Relaxed point defects in WSiFe (F-43m)

Each is one defect in a periodic cell, named by the atoms that it adds and removes. Nearby atoms may have rearranged, and its site needn't be the most stable one. Unless it was free, the lattice is the bulk crystal's, which may come from another functional.

Fe in place of one W atom (Fe17Si16W15, charge +1, atomic moments summing to 3 μB), relaxed in r2SCAN:
48
Lattice="-5.5115 5.5115 -5.5115 5.5115 5.5115 -5.5115 -5.5115 -5.5115 -5.5115" pbc="T T T"
Fe -4.137 4.106 -12.417
W -8.292 2.726 -11.057
Si -5.527 2.747 -11.031
W -2.764 2.727 -11.02
Si -0.019 2.759 -11.03
Si -2.773 5.497 -11.037
W -0.02 5.495 -11.04
Fe -9.691 1.33 -9.694
Fe -4.156 1.368 -9.656
Fe -6.917 4.103 -9.668
Fe -1.406 4.12 -9.651
Fe -4.137 6.884 -9.667
Fe -1.345 9.661 -9.696
W -8.292 -0.034 -8.298
Si -5.528 -0.01 -8.274
W -2.764 0.004 -8.298
Si -0.019 -0.008 -8.262
W -5.557 2.746 -8.278
W -0.045 2.734 -8.291
Si 2.713 2.72 -8.302
Si -2.798 2.761 -8.261
Si -5.531 5.489 -8.301
W -2.781 5.515 -8.271
Si -0.016 5.491 -8.287
W 2.747 5.476 -8.273
Si 2.758 8.23 -8.259
W 0.001 8.254 -8.287
Fe -4.137 -1.392 -6.918
Fe -6.917 1.357 -6.921
Fe -1.405 1.374 -6.906
Fe -4.18 4.146 -6.878
Fe 1.356 4.109 -6.914
Fe -1.375 6.881 -6.916
Si -2.773 -0.015 -5.526
W -0.02 -0.017 -5.529
Si -5.53 2.722 -5.533
Si -0.017 2.734 -5.531
W -2.781 2.753 -5.51
W 2.747 2.752 -5.547
Si -2.773 5.496 -5.527
W -0.023 5.495 -5.528
Si 2.731 5.496 -5.526
Fe 5.493 5.495 -5.529
Fe -4.137 1.358 -4.141
Fe -1.375 4.108 -4.143
W 0.002 2.736 -2.77
Si 2.759 2.763 -2.792
Fe -1.345 1.327 -1.363

Fe in place of one W atom (Fe17Si16W15, charge +5, atomic moments summing to 5 μB), loosely relaxed in r2SCAN:
48
Lattice="-5.5115 5.5115 -5.5115 5.5115 5.5115 -5.5115 -5.5115 -5.5115 -5.5115" pbc="T T T"
W -5.455 2.777 -13.761
Si -2.691 2.736 -13.711
Si -5.498 5.515 -13.689
Fe -6.853 1.413 -12.414
Fe -4.086 4.121 -12.373
Fe -1.286 1.302 -12.304
W -8.279 2.739 -11.059
Si -8.182 0.015 -11.009
W -5.506 0.007 -11.016
Si -2.853 0.037 -10.985
Si -5.508 2.778 -11.019
W -2.732 2.763 -10.972
W -5.508 5.514 -11.024
Si -2.743 5.51 -11.012
Si 0.025 8.151 -10.979
Fe -9.751 1.27 -9.753
Fe -1.277 -1.276 -9.729
Fe -6.852 -1.388 -9.613
Fe -4.132 1.395 -9.629
Fe -1.389 4.163 -9.603
Fe -4.105 6.911 -9.634
Si -2.692 -2.69 -8.286
W -8.278 -0.037 -8.285
W -2.734 0.052 -8.259
Si -8.321 2.69 -8.332
W -5.472 2.714 -8.308
W -0.03 2.755 -8.27
Si -0.008 5.522 -8.261
W 2.702 5.546 -8.309
W -5.458 -2.739 -8.245
Si -5.508 0.002 -8.244
Si -2.766 2.815 -8.206
W -2.749 5.566 -8.237
Fe -4.085 -1.348 -6.903
Fe -6.908 1.407 -6.907
Fe -1.389 1.421 -6.863
Fe 1.401 4.12 -6.904
Fe -4.223 4.236 -6.783
Fe -6.705 4.309 -6.725
Si -5.499 -2.67 -5.51
W -5.507 -0.001 -5.509
Si -2.74 0.009 -5.512
W 2.704 2.715 -5.479
W -2.75 2.787 -5.456
Si -0.007 2.76 -5.499
Fe -1.398 -1.396 -4.104
Fe -4.105 1.389 -4.113
Si 0.029 0.047 -2.871

Fe in place of one W atom (Fe17Si16W15, charge -1, atomic moments summing to 3 μB), relaxed in r2SCAN:
48
Lattice="-5.5115 5.5115 -5.5115 5.5115 5.5115 -5.5115 -5.5115 -5.5115 -5.5115" pbc="T T T"
Fe -4.144 4.113 -12.421
W -8.283 2.735 -11.054
Si -5.525 2.741 -11.037
W -2.768 2.732 -11.033
Si -2.772 5.495 -11.04
Si -0.02 8.265 -11.039
Fe -0.021 10.997 -11.008
Fe -9.639 1.373 -9.677
Fe -4.151 1.365 -9.66
Fe -1.401 4.115 -9.656
Fe -4.146 6.875 -9.664
W -8.29 -0.019 -8.297
Si -5.528 -0.014 -8.28
W -2.766 -0.015 -8.295
Si -0.017 -0.016 -8.306
W -5.542 2.747 -8.276
Si -2.782 2.749 -8.271
W -0.022 2.731 -8.294
Si 2.73 2.734 -8.29
W -2.778 5.508 -8.275
Si -0.017 5.496 -8.282
W 2.745 5.485 -8.274
Si 2.751 8.243 -8.27
Si -2.764 8.257 -8.287
W -0.012 8.258 -8.294
Fe -4.148 -1.393 -6.912
Fe -6.908 1.36 -6.914
Fe -1.4 1.367 -6.908
Fe -4.154 4.138 -6.897
Fe 1.358 4.117 -6.91
Fe -1.39 6.872 -6.909
Si -5.526 -2.778 -5.527
W -5.528 -0.015 -5.528
Si -2.772 -0.013 -5.526
W -0.017 -0.016 -5.536
W -2.777 2.748 -5.52
Si -0.02 2.741 -5.527
W 2.739 2.743 -5.539
Si -2.779 5.497 -5.527
W -0.015 5.496 -5.528
Si 2.752 5.495 -5.527
Fe -1.399 -1.398 -4.151
Fe 4.085 4.096 -4.152
Fe -4.144 1.362 -4.145
Fe -1.393 4.114 -4.148
Si -0.017 -0.015 -2.768
W 0 2.733 -2.766
Fe -1.383 1.347 -1.383

Fe in place of one Si atom (Fe17Si15W16, charge +2, atomic moments summing to 2.2 μB), loosely relaxed in r2SCAN:
48
Lattice="-5.5115 5.5115 -5.5115 5.5115 5.5115 -5.5115 -5.5115 -5.5115 -5.5115" pbc="T T T"
W -5.508 5.512 -16.521
Si -2.764 2.748 -13.767
Si -5.518 5.503 -13.75
W -2.763 5.456 -13.771
Fe -1.382 1.374 -12.385
Fe -4.145 4.121 -12.386
Fe -1.412 6.914 -12.425
Si -8.262 -0.003 -11.009
Si -5.521 2.731 -11.014
W -2.763 2.748 -11.014
Si -0.007 2.766 -11.014
Si -2.777 5.508 -11.016
W -0.018 5.508 -11.023
Si -0.009 8.278 -11.011
Fe -1.38 -1.376 -9.636
Fe -4.135 1.364 -9.643
Fe 1.398 1.403 -9.603
Fe -6.926 4.092 -9.603
Fe -1.393 4.131 -9.643
Fe -4.148 6.871 -9.636
Fe 1.364 6.884 -9.646
Si -2.764 -2.762 -8.259
Si -5.52 -0.009 -8.274
W -2.763 -0.007 -8.26
W -5.459 2.748 -8.259
Si -2.763 2.749 -8.256
W -0.068 2.747 -8.26
Fe 2.748 2.748 -8.259
W -2.764 5.503 -8.26
Si -0.007 5.506 -8.274
W 2.746 5.551 -8.26
W -0.008 8.26 -8.26
Fe -4.144 -1.379 -6.887
Fe -1.394 1.365 -6.877
Fe -4.132 4.13 -6.877
Fe 1.396 4.093 -6.913
Fe -1.382 6.874 -6.886
W -2.764 -2.764 -5.55
Si -2.777 -0.011 -5.497
W -0.019 -0.017 -5.498
W -2.764 2.748 -5.503
Si -0.007 2.73 -5.499
W 2.747 2.747 -5.457
W 0.001 5.499 -5.51
Si 2.761 5.501 -5.504
Fe -1.381 4.123 -4.134
Si -0.01 -0.006 -2.727
W -0.008 2.747 -2.748

Fe in place of one Si atom (Fe17Si15W16, charge -2, atomic moments summing to 2.1 μB), relaxed in r2SCAN:
48
Lattice="-5.5115 5.5115 -5.5115 5.5115 5.5115 -5.5115 -5.5115 -5.5115 -5.5115" pbc="T T T"
W -2.758 5.547 -13.777
Fe -4.124 4.133 -12.412
W -2.761 8.259 -11.066
Si -8.284 0.007 -11.018
W -5.52 0.009 -11.02
W -2.762 2.75 -11.027
Si -5.513 2.77 -11.028
W -5.484 5.53 -11.046
Si -2.738 5.508 -11.02
Si -0.001 8.256 -11.019
Fe 1.31 1.346 -9.68
Fe -4.135 1.375 -9.654
Fe -4.124 6.894 -9.654
Fe -1.379 9.642 -9.655
Fe -1.39 4.125 -9.642
Si -5.513 -0.002 -8.258
W -2.763 0.002 -8.279
Si -0.005 -0.006 -8.271
Fe -8.221 2.756 -8.272
W -5.548 2.754 -8.272
Si -2.774 2.757 -8.27
W -0.02 2.758 -8.271
W -2.761 5.508 -8.268
Si -0.005 5.52 -8.27
Si -2.75 8.269 -8.271
W 0.005 8.267 -8.272
Fe -4.124 -1.384 -6.895
Fe -1.39 1.385 -6.903
Fe -4.134 4.136 -6.893
Fe 1.307 4.167 -6.861
Fe -1.381 6.895 -6.894
Fe -6.826 1.314 -6.83
Si -5.516 -2.758 -5.519
W -2.761 -2.75 -5.479
W -5.486 -0.019 -5.498
Si -2.736 0.005 -5.517
W -2.762 2.76 -5.52
Si -0.005 2.756 -5.505
Si 2.743 5.505 -5.52
Fe -1.317 -1.314 -4.2
Fe -4.124 1.376 -4.134
Fe -1.38 4.135 -4.135
W -2.763 -0.036 -2.769
Si 0 0.007 -2.771
Si -2.75 2.756 -2.758
W 0.004 2.757 -2.761
Fe -1.38 1.376 -1.388
W -0.012 -0.011 -0.016

Fe in place of one Si atom (Fe17Si15W16, charge +3, atomic moments summing to 1.2 μB), loosely relaxed in r2SCAN:
48
Lattice="-5.5115 5.5115 -5.5115 5.5115 5.5115 -5.5115 -5.5115 -5.5115 -5.5115" pbc="T T T"
Si -2.764 2.749 -13.766
W -2.763 5.454 -13.772
Si -5.517 5.503 -13.747
Fe -1.383 1.373 -12.382
Fe -4.143 4.121 -12.383
Fe -1.428 6.929 -12.44
Si -8.262 -0.001 -11.007
W 0.003 0.003 -11.006
Si -5.522 2.727 -11.014
W -2.764 2.748 -11.012
Si -0.006 2.77 -11.014
W -5.53 5.492 -11.006
Si -2.778 5.508 -11.017
W -0.017 5.511 -11.026
Si -0.01 8.282 -11.011
Fe -1.383 -1.374 -9.636
Fe -4.132 1.36 -9.648
Fe 1.412 1.416 -9.591
Fe -6.94 4.079 -9.59
Fe -1.396 4.135 -9.648
Fe -4.144 6.868 -9.637
Fe 1.367 6.883 -9.649
Si -2.764 -2.762 -8.258
Si -5.521 -0.009 -8.279
W -2.763 -0.005 -8.26
W -5.453 2.749 -8.259
Si -2.763 2.749 -8.256
W -0.074 2.747 -8.259
Fe 2.748 2.748 -8.259
W -2.765 5.501 -8.26
Si -0.007 5.506 -8.279
W 2.747 5.554 -8.261
W -0.008 8.26 -8.26
Fe -4.143 -1.377 -6.886
Fe -1.398 1.36 -6.873
Fe -4.127 4.135 -6.873
Fe 1.412 4.079 -6.928
Fe -1.384 6.872 -6.886
W -2.764 -2.764 -5.552
Si -2.778 -0.013 -5.496
W -2.764 2.748 -5.505
Si -0.006 2.726 -5.499
W 2.747 2.748 -5.453
W 0.001 5.496 -5.514
Si 2.762 5.501 -5.505
Fe -1.383 4.124 -4.136
Si -0.01 -0.006 -2.723
W -0.008 2.747 -2.747

Fe in place of one Si atom (Fe17Si15W16, charge +1, atomic moments summing to 3.2 μB), relaxed in r2SCAN:
48
Lattice="-5.5115 5.5115 -5.5115 5.5115 5.5115 -5.5115 -5.5115 -5.5115 -5.5115" pbc="T T T"
W -5.516 5.506 -16.527
Si -2.764 2.748 -13.768
W -2.761 5.479 -13.772
Fe -1.385 1.371 -12.39
Fe -4.142 4.124 -12.39
Si -8.273 -0.002 -11.007
W -5.516 -0.006 -11.015
Si -5.518 2.737 -11.015
W -2.763 2.748 -11.018
Si -0.009 2.761 -11.015
Si -2.766 5.509 -11.017
W -0.012 5.502 -11.017
Si -0.006 8.273 -11.009
Fe -1.383 -1.381 -9.638
Fe -4.131 1.363 -9.645
Fe 1.364 1.385 -9.621
Fe -6.891 4.11 -9.621
Fe -1.397 4.132 -9.645
Fe -4.145 6.876 -9.638
Fe 1.366 6.882 -9.642
Si -2.764 -2.762 -8.259
Si -5.517 -0.01 -8.269
W -2.763 -0.011 -8.26
W -5.455 2.749 -8.26
Si -2.763 2.749 -8.256
W -0.073 2.746 -8.26
Fe 2.748 2.748 -8.258
W -2.765 5.506 -8.26
Si -0.011 5.508 -8.269
W 2.745 5.529 -8.26
W -0.008 8.26 -8.26
Si -0.01 -0.01 -8.245
Fe -4.142 -1.383 -6.884
Fe -6.889 1.385 -6.896
Fe -1.398 1.362 -6.875
Fe -4.128 4.133 -6.875
Fe 1.361 4.111 -6.895
Fe -1.384 6.879 -6.884
W -2.763 -2.764 -5.528
Si -2.766 -0.012 -5.495
W -0.012 -0.01 -5.504
W -2.764 2.748 -5.501
Si -0.01 2.736 -5.497
W 2.747 2.747 -5.478
Si 2.751 5.5 -5.505
Fe -1.383 4.125 -4.129
Si -0.007 -0.004 -2.733
W -0.008 2.747 -2.748

Fe in place of one Si atom (Fe17Si15W16, charge -1, atomic moments summing to 3.1 μB), relaxed in r2SCAN:
48
Lattice="-5.5115 5.5115 -5.5115 5.5115 5.5115 -5.5115 -5.5115 -5.5115 -5.5115" pbc="T T T"
Si -5.517 5.504 -13.777
Fe -6.892 1.385 -12.4
Fe -4.126 4.131 -12.408
W -2.76 8.261 -11.063
Si -8.281 0.008 -11.018
W -5.517 0.007 -11.022
Si -5.514 2.767 -11.025
W -2.759 2.751 -11.028
W -5.491 5.526 -11.041
Si -2.741 5.512 -11.024
Si -0.002 8.259 -11.023
Fe -4.127 1.371 -9.657
Fe 1.32 1.356 -9.653
Fe -6.84 4.174 -9.671
Fe -4.126 6.895 -9.658
Fe -1.38 9.64 -9.66
Fe -1.393 4.133 -9.65
W -8.269 0.004 -8.268
Si -5.51 -0.005 -8.267
W -2.76 -0.005 -8.277
Fe -8.249 2.756 -8.271
W -5.503 2.754 -8.272
Si -2.77 2.757 -8.269
W -0.047 2.758 -8.272
W -2.76 5.516 -8.268
Si -0.006 5.523 -8.276
Si -2.752 8.269 -8.271
W 0.002 8.268 -8.273
Fe -4.125 -1.385 -6.89
Fe -6.838 1.336 -6.871
Fe -1.393 1.377 -6.896
Fe -4.127 4.14 -6.89
Fe 1.318 4.157 -6.889
Si -5.514 -2.757 -5.516
W -2.76 -2.751 -5.48
W -5.492 -0.015 -5.503
Si -2.741 0.001 -5.513
W -2.76 2.76 -5.518
Si -0.002 2.757 -5.509
Si 2.744 5.505 -5.521
Fe -4.127 1.379 -4.138
Fe -1.379 4.133 -4.137
W -2.762 -0.005 -2.767
Si 0.001 0.008 -2.762
Si -2.752 2.756 -2.758
W 0.006 2.755 -2.761
Fe -1.379 1.377 -1.385
W -0.007 -0.008 -0.011

Fe in place of one Si atom (Fe17Si15W16, charge -3, atomic moments summing to 1 μB), relaxed in r2SCAN:
48
Lattice="-5.5115 5.5115 -5.5115 5.5115 5.5115 -5.5115 -5.5115 -5.5115 -5.5115" pbc="T T T"
Fe -6.9 1.387 -12.408
Fe -4.125 4.132 -12.416
W -5.483 5.533 -11.053
W -2.76 8.26 -11.091
Si -8.293 0.007 -11.017
W -5.543 0.018 -11.01
Si -5.507 2.772 -11.03
W -2.758 2.751 -11.026
Si -2.737 5.509 -11.019
Si -0.001 8.252 -11.023
Fe 1.337 1.351 -9.675
Fe -6.819 4.202 -9.728
Fe -6.899 -1.378 -9.642
Fe -4.135 1.379 -9.649
Fe -1.385 4.124 -9.642
W -8.257 0.04 -8.259
Si -5.507 -0.006 -8.256
W -2.759 0.004 -8.277
Si 0 0.003 -8.285
W -5.57 2.749 -8.277
Fe -8.236 2.77 -8.259
Si -2.769 2.757 -8.269
W 0.018 2.769 -8.26
W -2.76 5.506 -8.271
Si -0.005 5.521 -8.258
W 0 8.267 -8.275
Fe -4.125 -1.388 -6.897
Fe -1.385 1.386 -6.904
Fe -4.141 4.133 -6.896
Fe -6.818 1.298 -6.826
Fe 1.293 4.19 -6.838
Si -5.511 -2.771 -5.51
W -2.747 -2.743 -5.475
W -5.485 -0.025 -5.496
Si -2.735 0.007 -5.517
W -2.761 2.757 -5.522
Si -0.005 2.768 -5.504
Si 2.732 5.507 -5.518
W 5.489 5.498 -5.53
Fe -4.13 1.372 -4.136
Fe 1.381 1.382 -4.145
Fe 4.131 4.131 -4.149
W -2.762 -0.062 -2.769
Si 0 0.003 -2.776
Si -2.755 2.747 -2.758
W -0.001 2.753 -2.76
Si 2.757 2.757 -2.768
Fe -1.381 1.369 -1.387

Si in place of one W atom (Fe16Si17W15, charge +3, atomic moments summing to 0.9 μB), relaxed in r2SCAN:
48
Lattice="-5.5115 5.5115 -5.5115 5.5115 5.5115 -5.5115 -5.5115 -5.5115 -5.5115" pbc="T T T"
W -2.784 5.465 -13.8
Si -5.543 5.472 -13.684
Fe -4.129 4.114 -12.403
Fe -1.412 6.882 -12.433
Si -5.528 2.743 -11.013
W -2.77 2.746 -11.021
W -5.523 5.496 -11.014
Si -2.771 5.509 -11.031
Si -0.017 8.235 -11.027
W -2.754 8.267 -11.025
Fe -9.783 1.176 -9.791
Fe -6.926 4.096 -9.655
Fe -4.129 6.885 -9.658
Fe -1.35 -1.347 -9.65
Fe -4.142 1.376 -9.643
Fe -1.392 4.116 -9.645
Si -5.522 0.003 -8.273
W -2.767 0.016 -8.274
Si -8.302 2.707 -8.308
W -0.022 2.712 -8.306
W -5.511 2.759 -8.264
Si -2.781 2.771 -8.253
W -2.765 5.53 -8.281
Si -0.01 5.488 -8.285
W 2.738 5.505 -8.284
W 0.025 8.248 -8.275
Fe -4.128 -1.396 -6.905
Fe -1.399 1.379 -6.897
Fe 1.361 4.103 -6.918
Fe -1.38 6.89 -6.906
Fe -4.133 4.183 -6.835
Si -5.549 -2.739 -5.55
W -2.792 -2.791 -5.539
W -5.525 -0.01 -5.524
Si -2.776 -0.022 -5.513
W -2.768 2.741 -5.494
Si 0.001 2.737 -5.528
Si -2.65 5.488 -5.54
W 0.022 5.502 -5.516
Si 2.735 5.51 -5.518
Fe -4.14 1.359 -4.147
Fe -1.379 4.127 -4.144
Si -0.016 0.006 -2.787
Si -2.759 2.735 -2.762
W 0.009 2.751 -2.779
Si 2.767 2.768 -2.781
Fe -1.416 1.392 -1.416
Si -0.257 -0.132 -0.259

Si in place of one Fe atom (Fe15Si17W16, charge +3, atomic moments summing to 2.7 μB), relaxed in r2SCAN:
48
Lattice="-5.5115 5.5115 -5.5115 5.5115 5.5115 -5.5115 -5.5115 -5.5115 -5.5115" pbc="T T T"
Fe -4.129 4.124 -12.401
W -8.199 2.816 -11.092
W -5.496 0.005 -11.019
Si -2.769 0.003 -11.02
W -2.77 2.749 -11.021
Si -5.497 2.752 -11.019
W -5.502 5.516 -11.018
Si -2.754 5.511 -11.012
W -2.761 8.259 -11.016
Fe -4.132 1.376 -9.651
Fe -4.132 6.886 -9.657
Fe -1.375 9.64 -9.654
Fe -1.378 4.137 -9.642
Si -5.499 0.002 -8.269
W -2.77 0.006 -8.278
W -5.495 2.747 -8.277
Si -2.765 2.752 -8.27
Si -5.51 5.51 -8.287
W -2.763 5.515 -8.285
Si 0.001 5.525 -8.266
W 0.007 8.253 -8.277
W -8.209 -0.058 -8.217
Si -0.05 -0.049 -8.215
Si -8.216 2.802 -8.215
W -0.057 2.813 -8.215
Fe -4.129 -1.374 -6.901
Fe -6.886 1.369 -6.891
Fe -1.379 1.384 -6.892
Fe -4.136 4.125 -6.9
Fe 1.375 4.142 -6.887
Fe -1.381 6.895 -6.896
Si -5.563 -2.701 -5.565
Si -2.703 5.45 -5.561
W -5.501 0.01 -5.511
Si -2.755 0.013 -5.513
Si -5.511 2.74 -5.512
W -2.764 2.741 -5.511
Si 0.001 2.755 -5.501
Si -4.135 -4.133 -4.136
Fe -1.378 -1.377 -4.143
Fe -4.134 1.375 -4.139
Fe -1.374 4.126 -4.133
W -2.761 0.012 -2.767
Si -2.756 2.741 -2.755
W 0.006 2.749 -2.775
Si 2.755 2.756 -2.775
Fe -1.376 1.371 -1.386
W -0.068 -0.064 -0.068

One interstitial Fe atom (Fe37Si36W36, charge +2), relaxed in r2SCAN:
109
Lattice="0 -5.5115 11.0231 11.0231 0 5.5115 -5.5115 11.0231 0" pbc="T T T"
Si -2.754 5.513 0.011
Fe 1.374 1.382 1.38
Fe -1.377 4.136 1.377
Si -0.004 0.003 2.741
W 2.763 -0.001 2.748
W -2.754 5.517 2.75
Si -2.748 8.262 2.749
W 0.005 2.759 2.755
Si 2.755 2.757 2.753
Si -0.001 5.514 2.754
W 0.003 8.266 2.757
Si 0.001 11.02 2.757
Fe 1.395 -1.395 4.113
Fe 4.129 1.378 4.132
Fe 1.384 4.143 4.125
Fe -1.375 6.888 4.138
Fe 4.135 6.894 4.13
Fe 1.378 9.647 4.133
Fe -1.378 1.38 4.16
W 0.065 -0.065 5.447
Si 2.769 0.003 5.512
W 5.514 -0.003 5.512
Si 8.267 -0.002 5.509
W 11.019 0.004 5.515
Si 5.504 2.747 5.516
W 8.267 2.747 5.516
Si 0.03 2.787 5.479
W 2.755 2.757 5.506
Si -2.754 5.525 5.515
W 0.006 5.511 5.508
Si 2.754 5.514 5.509
W 5.504 5.51 5.515
W -2.747 8.261 5.511
Si 0.001 8.269 5.511
W 2.756 8.267 5.511
Si 5.508 8.268 5.51
Fe 4.13 -1.373 6.889
Fe -1.379 1.38 6.888
Fe 1.348 1.379 6.889
Fe 6.894 1.377 6.893
Fe -1.379 4.107 6.89
Fe 4.127 4.133 6.889
Fe -4.134 6.891 6.891
Fe 1.374 6.89 6.887
Fe 6.891 6.893 6.884
Fe 4.131 9.65 6.89
W 0.004 -2.757 8.272
Si 2.756 -2.756 8.266
Si 0.029 -0.032 8.297
W 2.756 -0.005 8.271
Si 5.509 0 8.265
W 8.265 -0.006 8.268
Si -2.788 2.787 8.298
W 0.067 2.82 8.333
Si 2.767 2.751 8.264
W 5.507 2.754 8.262
Si 8.271 2.752 8.253
W -2.758 5.511 8.272
Si -0.004 5.525 8.264
W 2.761 5.519 8.268
Si 5.505 5.516 8.261
W -0.003 8.263 8.263
Si 2.753 8.267 8.264
W 5.513 8.262 8.259
Fe 6.882 -1.382 9.638
Fe -1.378 1.38 9.615
Fe 4.133 1.378 9.645
Fe 6.871 4.154 9.627
Fe -1.38 6.889 9.642
Fe 4.132 6.897 9.648
Fe 1.384 -1.383 9.652
Fe -4.142 4.144 9.652
Fe 1.395 4.154 9.663
Si -0.001 -2.757 11.022
W 2.76 -2.761 11.027
Si 5.508 -2.756 11.02
W 8.264 -2.754 11.022
W 0.005 -0.004 11.022
Si 2.755 -0.001 11.023
W 5.513 -0.005 11.02
Si 8.237 -0.03 10.991
W -2.758 2.76 11.021
Si -0.005 2.752 11.036
W 2.762 2.755 11.031
Si 5.497 2.751 11.025
W 8.204 2.822 10.958
Si -2.759 5.513 11.022
W 0.002 5.518 11.03
Si 2.759 5.516 11.03
W 5.506 5.516 11.024
Si 5.509 8.255 11.026
Fe 6.889 -4.128 12.401
Fe 4.135 -1.373 12.398
Fe 9.645 -1.348 12.401
Fe 1.374 1.379 12.397
Fe 6.917 1.38 12.4
Fe -1.376 4.136 12.396
Fe 4.136 4.131 12.403
W 5.505 -2.763 13.78
Si 8.269 -2.77 13.775
W 8.203 -0.066 13.843
W 2.76 0.004 13.773
Si 5.496 0.002 13.774
Si 2.753 2.755 13.78
W 5.512 2.759 13.783
W 2.756 5.509 13.781
Si 5.508 5.512 13.778
Fe 9.645 -4.129 15.154
Fe 6.869 -1.396 15.174

One interstitial Si atom (Fe36Si37W36, charge +4), relaxed in r2SCAN:
109
Lattice="0 -5.5115 11.0231 11.0231 0 5.5115 -5.5115 11.0231 0" pbc="T T T"
Si -2.756 5.51 0.021
Fe 1.372 1.384 1.381
Fe -1.371 4.136 1.38
Si 0 -0.001 2.735
W 0.005 2.757 2.748
W 2.764 0.002 2.75
Si 2.756 2.757 2.753
W -2.751 5.519 2.754
Si -0.002 5.516 2.76
Si -2.749 8.264 2.757
W 0.002 8.267 2.761
Si 0 11.021 2.757
Fe 1.394 -1.39 4.121
Fe 4.13 1.383 4.135
Fe 1.389 4.148 4.124
Fe -1.375 6.889 4.145
Fe 4.135 6.895 4.128
Fe 1.377 9.648 4.133
Fe -1.377 1.381 4.193
W 0.072 -0.071 5.442
Si 0.066 2.824 5.446
Si 2.778 0.002 5.511
W 5.518 -0.002 5.511
Si 8.268 -0.002 5.503
W 11.018 0.003 5.514
Si 5.511 2.748 5.515
W 8.272 2.745 5.515
W 2.765 2.757 5.51
Si -2.758 5.532 5.515
W 0.005 5.521 5.513
Si 2.757 5.515 5.511
W 5.506 5.512 5.517
W -2.744 8.264 5.517
Si 0.001 8.275 5.513
W 2.756 8.267 5.51
Si 5.506 8.267 5.513
Fe 4.131 -1.368 6.893
Si -1.378 1.378 6.891
Fe 1.319 1.38 6.891
Fe 6.899 1.376 6.892
Fe -1.38 4.078 6.892
Fe 4.129 4.13 6.887
Fe -4.135 6.891 6.898
Fe 1.373 6.89 6.886
Fe 6.894 6.894 6.886
Fe 4.13 9.651 6.891
Si 8.269 2.756 8.247
W 0.002 -2.766 8.27
Si 2.757 -2.752 8.267
Si 0.066 -0.068 8.335
W 2.766 -0.003 8.27
Si 5.514 0.002 8.263
W 8.268 -0.006 8.258
Si -2.825 2.821 8.336
W 0.07 2.825 8.339
Si 2.775 2.754 8.269
W 5.509 2.751 8.26
W -2.757 5.519 8.272
Si -0.001 5.533 8.268
W 2.761 5.518 8.265
Si 5.506 5.515 8.263
W -0.004 8.264 8.263
Si 2.754 8.266 8.262
W 5.511 8.261 8.26
Fe 6.877 -1.388 9.633
Fe -1.378 1.38 9.589
Fe 4.133 1.371 9.645
Fe 6.874 4.151 9.631
Fe -1.384 6.888 9.641
Fe 1.388 -1.386 9.656
Fe -4.146 4.146 9.656
Fe 1.391 4.15 9.661
Fe 4.131 6.895 9.651
Si -0.001 -2.758 11.02
W 2.76 -2.762 11.029
Si 5.507 -2.758 11.021
W 8.264 -2.767 11.022
Si 8.2 -0.067 10.953
W 0.003 -0.003 11.034
Si 2.752 -0.001 11.025
W 5.504 -0.006 11.022
W 2.758 2.75 11.033
W -2.756 2.758 11.033
Si -0.003 2.755 11.046
Si 5.491 2.751 11.021
W 8.198 2.827 10.953
Si -2.76 5.514 11.026
W -0.003 5.518 11.031
Si 2.759 5.51 11.031
W 5.504 5.513 11.027
Si 5.513 8.248 11.023
Fe 6.89 -4.129 12.399
Fe 4.136 -1.372 12.396
Fe 9.645 -1.318 12.402
Fe 1.37 1.376 12.398
Fe 6.949 1.378 12.399
Fe -1.381 4.134 12.398
Fe 4.136 4.125 12.404
W 5.505 -2.764 13.777
Si 8.265 -2.779 13.777
W 2.759 0.004 13.775
Si 5.49 -0.002 13.779
Si 2.747 2.753 13.781
W 5.502 2.754 13.782
W 2.754 5.505 13.78
Si 5.506 5.507 13.777
W 8.198 -0.073 13.851
Fe 9.648 -4.129 15.15
Fe 6.876 -1.392 15.173
